Relaxed structures: P-6m2 MoC(10-10) on Fm-3m CrN(100)

2 cells of MoC(10-10) on 1 of CrN(100), with [1-210] along [011]; the film is strained by +2.6% and +2.2% in the plane and −1.5% along its normal. The learned potential PET-MAD placed the film on the substrate, for up to three pairs of terminations. DFT then relaxed up to 6 Å on each side of the interface, with the rest of the substrate held and the rest of the film rigid, and the same atoms of each slab alone.

The interface (10 C, 22 Cr, 10 Mo and 22 N atoms), relaxed in r2SCAN+rVV10:
64
Lattice="2.9853 0 0 0 5.7655 0 0 0 46.08" pbc="T T F"
N 1.493 0.397 6.516
Cr 0 1.839 6.516
N 1.493 3.28 6.516
Cr 0 4.721 6.516
Cr 1.493 0.502 8.589
N 0 1.943 8.589
Cr 1.493 3.385 8.589
N 0 4.826 8.589
N 1.493 0.606 10.661
Cr 0 2.048 10.661
N 1.493 3.489 10.661
Cr 0 4.93 10.661
Cr 1.493 0.711 12.733
N 0 2.152 12.733
Cr 1.493 3.593 12.733
N 0 5.035 12.733
N 1.493 0.815 14.806
Cr 0 2.256 14.806
N 1.493 3.698 14.806
Cr 0 5.139 14.806
Cr 1.493 0.919 16.878
N 0 2.361 16.878
Cr 1.493 3.802 16.878
N 0 5.244 16.878
N 1.493 1.024 18.95
Cr 0 2.465 18.95
N 1.493 3.906 18.95
Cr 0 5.348 18.95
Cr 1.493 1.128 21.023
N 0 2.57 21.023
Cr 1.493 4.011 21.023
N 0 5.452 21.023
N 1.492 1.236 23.071
Cr 0 2.659 23.101
N 1.492 4.118 23.071
Cr 0 5.542 23.101
N 2.985 2.783 25.122
N 2.985 5.665 25.122
Cr 1.493 1.315 25.186
Cr 1.493 4.198 25.185
N 1.492 1.445 27.213
N 1.492 4.327 27.213
Cr 0.001 0.01 27.283
Cr 0.001 2.893 27.284
C 2.984 2.877 29.264
C 2.984 5.76 29.264
Mo 1.493 1.43 29.878
Mo 1.493 4.312 29.878
C 1.493 2.874 31.537
C 1.493 5.756 31.537
Mo 0 1.432 32.35
Mo 0 4.315 32.35
C 0.001 2.873 34.014
C 0.001 5.755 34.014
Mo 1.492 1.434 34.834
Mo 1.492 4.317 34.834
C 1.492 2.874 36.497
C 1.492 5.757 36.497
Mo 0 1.436 37.322
Mo 0 4.319 37.322
C 2.984 2.871 39.061
C 2.984 5.754 39.061
Mo 1.491 1.433 39.699
Mo 1.491 4.316 39.699

The strained slab of P-6m2 MoC(10-10) alone (10 C and 10 Mo atoms), relaxed in r2SCAN+rVV10:
20
Lattice="2.9853 0 0 0 5.7655 0 0 0 24" pbc="T T F"
C 0.006 2.874 6.802
C 0.006 5.756 6.802
Mo 1.499 1.432 7.336
Mo 1.499 4.315 7.336
C 1.499 2.874 9.034
C 1.499 5.757 9.034
Mo 0.006 1.433 9.826
Mo 0.006 4.315 9.826
C 0.007 2.872 11.488
C 0.007 5.755 11.488
Mo 1.497 1.434 12.309
Mo 1.497 4.317 12.309
C 1.498 2.874 13.972
C 1.498 5.756 13.972
Mo 0.006 1.436 14.797
Mo 0.006 4.319 14.797
C 0.005 2.871 16.535
C 0.005 5.754 16.535
Mo 1.497 1.433 17.173
Mo 1.497 4.316 17.173
